Relaxed surfaces of ZnHg3Te4 (P-43m)

Miller indices refer to the conventional cell with roughly a = 6.3 Å. A slab's termination, or an adsorbate's site, needn't be the most stable one. Unless it was free, the lattice is the bulk crystal's, which may come from another functional.

A (100) slab (6 Hg, 8 Te and 2 Zn atoms), relaxed in r2SCAN+rVV10:
16
Lattice="6.3404 0 0 0 6.3404 0 0 0 26.9408" pbc="T T F"
Hg 3.17 0 8.393
Te 5.128 1.75 8.59
Te 1.212 4.591 8.59
Zn 0 0 10.234
Hg 3.17 3.17 10.175
Te 1.64 1.401 11.79
Te 4.701 4.939 11.79
Hg 0 3.17 13.134
Hg 3.17 0 13.807
Te 4.939 1.64 15.151
Te 1.401 4.701 15.151
Zn 0 0 16.706
Hg 3.17 3.17 16.766
Te 1.75 1.212 18.351
Te 4.591 5.128 18.351
Hg 0 3.17 18.548

A (110) slab (9 Hg, 12 Te and 3 Zn atoms), relaxed in r2SCAN+rVV10 with the first 8 atoms held:
24
Lattice="6.3404 0 0 0 8.9667 0 0 0 25.5599" pbc="T T F"
Te 1.52 4.483 11.613
Hg 3.17 2.242 11.705
Hg 3.17 6.725 11.705
Te 1.52 0 11.797
Zn 0 0 13.947
Te 4.82 2.15 13.947
Hg 0 4.483 13.947
Te 4.82 6.817 13.947
Te 1.548 0 6.799
Te 1.274 4.483 7.045
Hg 2.789 2.287 7.732
Hg 2.789 6.68 7.732
Hg 0.232 0 9.247
Zn 0.065 4.483 9.367
Te 4.904 2.307 9.48
Te 4.904 6.659 9.48
Te 1.588 0 16.061
Te 1.588 4.483 16.27
Hg 3.325 2.229 16.375
Hg 3.325 6.737 16.375
Zn 5.956 4.483 17.923
Hg 5.926 0 17.97
Te 4.735 2.365 18.785
Te 4.735 6.602 18.785

A (210) slab (12 Hg, 16 Te and 4 Zn atoms), relaxed in r2SCAN+rVV10 with the first 14 atoms held:
32
Lattice="6.3404 0 0 0 14.1776 0 0 0 27.0198" pbc="T T F"
Hg 3.17 4.253 11.383
Zn 0 11.342 11.383
Te 4.82 13.382 12.063
Te 1.52 6.351 12.179
Hg 0 1.418 12.801
Hg 3.17 8.507 12.801
Te 1.52 10.662 13.423
Te 4.82 3.631 13.539
Zn 0 5.671 14.219
Hg 3.17 12.76 14.219
Te 4.82 7.711 14.899
Te 1.52 0.68 15.015
Hg 3.17 2.836 15.637
Hg 0 9.924 15.637
Te 4.52 1.025 7.659
Hg 6.245 13.319 8.316
Te 4.546 5.019 8.995
Zn 5.768 2.786 9.144
Te 1.66 11.605 9.273
Hg 3.09 13.957 9.879
Hg 5.786 7.02 10.43
Te 1.502 2.102 10.53
Te 4.622 9.497 10.549
Te 1.27 4.827 16.384
Te 4.829 12.222 16.425
Hg 2.637 7.194 16.535
Zn 6.283 0.199 17.119
Te 5.051 2.442 17.798
Hg 2.63 11.476 17.908
Te 1.325 9.097 18.034
Hg 3.125 0.918 18.736
Te 1.154 13.445 19.32

A (100) slab (9 Hg, 12 Te and 3 Zn atoms), relaxed in r2SCAN+rVV10 with the first 10 atoms held:
24
Lattice="6.3404 0 0 0 6.3404 0 0 0 33.2812" pbc="T T F"
Hg 3.17 0 13.47
Hg 0 3.17 13.47
Te 4.82 1.52 15.12
Te 1.52 4.82 15.12
Zn 0 0 16.641
Hg 3.17 3.17 16.641
Te 1.52 1.52 18.161
Te 4.82 4.82 18.161
Hg 3.17 0 19.811
Hg 0 3.17 19.811
Hg 3.17 0 8.358
Te 5.125 1.74 8.561
Te 1.215 4.601 8.561
Hg 3.17 3.17 10.139
Zn 0 0 10.218
Te 1.539 1.512 11.763
Te 4.801 4.828 11.763
Te 4.828 1.539 21.518
Te 1.512 4.801 21.518
Zn 0 0 23.063
Hg 3.17 3.17 23.143
Te 1.74 1.215 24.721
Te 4.601 5.125 24.721
Hg 0 3.17 24.923
